Relaxed crystal structures

InAsS3 (Pnma), relaxed in r2SCAN+rVV10:
{"group": "Pnma", "cell": {"a": 9.495, "b": 3.684, "c": 13.171}, "sites": [["In", "4c", 0.1472, 0.25, 0.0413], ["As", "4c", 0.4531, 0.75, 0.1342], ["S", "4c", -0.0006, 0.75, 0.1208], ["S", "4c", 0.3422, 0.75, 0.9802], ["S", "4c", 0.3167, 0.25, 0.2002]]}

InSbS3 (Pnma), relaxed in r2SCAN+rVV10:
{"group": "Pnma", "cell": {"a": 14.691, "b": 3.826, "c": 9.225}, "sites": [["In", "4c", 0.0469, 0.25, 0.1392], ["Sb", "4c", 0.1288, 0.75, 0.4781], ["S", "4c", 0.1079, 0.75, 0.9843], ["S", "4c", 0.985, 0.75, 0.3418], ["S", "4c", 0.1854, 0.25, 0.3117]]}

In2TeS5 (Pnma), relaxed in r2SCAN+rVV10:
{"group": "Pnma", "cell": {"a": 12.187, "b": 3.886, "c": 16.12}, "sites": [["In", "4c", 0.0303, 0.25, 0.1002], ["In", "4c", 0.1448, 0.75, 0.2578], ["Te", "4c", 0.1388, 0.25, 0.4962], ["S", "4c", 0.1207, 0.75, 0.0127], ["S", "4c", 0.9597, 0.75, 0.1987], ["S", "4c", 0.2272, 0.25, 0.1875], ["S", "4c", -0.0303, 0.25, 0.4104], ["S", "4c", 0.2157, 0.75, 0.4036]]}

InSnSbS5 (Pnma), no spin, relaxed in r2SCAN+rVV10:
{"group": "Pnma", "cell": {"a": 13.837, "b": 3.772, "c": 15.182}, "sites": [["Sn", "4c", 0.022, 0.25, 0.1054], ["In", "4c", 0.0898, 0.75, 0.2951], ["Sb", "4c", 0.1414, 0.25, 0.5097], ["S", "4c", 0.1065, 0.75, 0.0158], ["S", "4c", 0.9398, 0.75, 0.1957], ["S", "4c", 0.1687, 0.25, 0.207], ["S", "4c", 0.005, 0.25, 0.4033], ["S", "4c", 0.2178, 0.75, 0.4194]]}

InSbS3 (Pnma), relaxed in HSEsol:
{"group": "Pnma", "cell": {"a": 9.246, "b": 3.797, "c": 13.307}, "sites": [["In", "4c", 0.1505, 0.25, 0.0445], ["Sb", "4c", 0.4741, 0.75, 0.1476], ["S", "4c", 0.9975, 0.75, 0.1161], ["S", "4c", 0.3422, 0.75, 0.9849], ["S", "4c", 0.3115, 0.25, 0.2052]]}
